Relaxed structures: β-In0.25Ga1.75O3/β-AlIn0.25Ga0.75O3 on β-In0.25Ga1.75O3(001)

Each layer is strained to the substrate's lattice, and an alloy is one ordered cell. In a superlattice, the layers' middles were held while the interfaces relaxed.

Bulk beta-AlIn0.25Ga0.75O3, strained in its (001) plane (AlIn0.25Ga0.75O3), relaxed in r2SCAN:
{"group": "Pm", "cell": {"a": 5.734, "b": 3.086, "c": 12.377, "beta": 102.79}, "sites": [["Al", "1a", 0.2922, 0, 0.0907], ["Al", "1a", 0.6568, 0, 0.3318], ["Al", "1b", 0.1531, 0.5, 0.8558], ["Al", "1b", 0.8425, 0.5, 0.1574], ["Ga", "1a", 0.7029, 0, 0.9216], ["Ga", "1b", 0.2029, 0.5, 0.3962], ["Ga", "1b", 0.8007, 0.5, 0.577], ["In", "1a", 0.3405, 0, 0.659], ["O", "1a", 0.0454, 0, 0.157], ["O", "1a", 0.235, 0, 0.4804], ["O", "1a", 0.3838, 0, 0.8423], ["O", "1a", 0.6003, 0, 0.1723], ["O", "1a", 0.7659, 0, 0.4904], ["O", "1a", 0.9588, 0, 0.8549], ["O", "1b", 0.0913, 0.5, 0.6838], ["O", "1b", 0.2594, 0.5, 0.0133], ["O", "1b", 0.4627, 0.5, 0.3331], ["O", "1b", 0.5835, 0.5, 0.663], ["O", "1b", 0.7369, 0.5, 0.0056], ["O", "1b", 0.8854, 0.5, 0.3145]]}

A superlattice of the two layers (9 Al, 26 Ga, 5 In and 60 O atoms), relaxed in r2SCAN:
100
Lattice="12.436 0 0 0 3.086 0 5.6024 0 28.1949" pbc="T T T"
O 8.16 1.543 0.439
O 1.832 0 0.68
Ga 4.655 1.543 1.083
Ga 11.151 0 1.205
O 5.638 0 1.35
O 12.137 1.543 1.469
In 7.761 0 1.765
Al 1.522 1.543 1.784
O 3.328 1.543 2.409
O 9.845 0 2.552
O 1.353 0 3.19
O 7.684 1.543 3.291
Al 3.203 0 3.763
Al 9.673 1.543 3.91
O 5.102 0 4.029
O 11.563 1.543 4.188
Ga 6.103 1.543 4.321
Al 12.461 0 4.444
O 2.941 1.543 4.844
O 9.394 0 4.988
O 6.754 1.543 6.008
O 12.854 0 6.187
Ga 3.279 1.543 6.641
Ga 9.778 0 6.783
O 4.254 0 6.932
O 10.753 1.543 7.061
In 6.375 0 7.338
Al 12.577 1.543 7.318
O 1.938 1.543 7.954
O 8.46 0 8.117
O 12.408 0 8.749
O 6.305 1.543 8.864
Al 14.249 0 9.322
Al 8.291 1.543 9.477
O 3.717 0 9.598
O 10.179 1.543 9.761
Ga 4.722 1.543 9.889
Al 11.078 0 10.003
O 14.002 1.543 10.406
O 8.017 0 10.555
O 5.364 1.543 11.576
O 11.48 0 11.736
Ga 14.35 1.543 12.201
Ga 8.396 0 12.358
O 2.874 0 12.506
O 9.371 1.543 12.638
In 4.982 0 12.907
Al 11.204 1.543 12.866
O 13.009 1.543 13.499
O 7.054 0 13.666
O 11.037 0 14.249
O 4.876 1.543 14.429
Ga 12.906 0 14.923
Ga 6.851 1.543 15.087
O 14.844 0 15.241
O 8.771 1.543 15.385
Ga 3.388 1.543 15.55
Ga 9.754 0 15.621
O 12.583 1.543 16.075
O 6.533 0 16.222
O 4.014 1.543 17.246
O 10.212 0 17.414
Ga 12.989 1.543 17.867
Ga 6.978 0 18.007
O 13.96 0 18.15
O 7.948 1.543 18.264
In 16.055 0 18.58
Ga 9.845 1.543 18.575
O 11.724 1.543 19.242
O 5.682 0 19.354
O 9.689 0 19.989
O 15.959 1.543 20.111
Ga 11.583 0 20.642
Ga 5.487 1.543 20.776
O 13.52 0 20.946
O 7.411 1.543 21.068
Ga 8.383 0 21.337
Ga 14.492 1.543 21.258
O 11.249 1.543 21.791
O 5.183 0 21.921
O 15.111 1.543 22.958
O 8.851 0 23.123
Ga 11.639 1.543 23.583
Ga 5.622 0 23.712
O 12.607 0 23.866
O 6.593 1.543 23.974
In 14.704 0 24.286
Ga 8.486 1.543 24.284
O 10.366 1.543 24.949
O 16.765 0 25.063
O 8.328 0 25.701
O 14.607 1.543 25.814
Ga 10.217 0 26.341
Ga 16.58 1.543 26.476
O 12.152 0 26.648
O 6.066 1.543 26.774
Ga 13.128 1.543 26.941
Ga 7.034 0 27.068
O 9.867 1.543 27.49
O 16.279 0 27.624
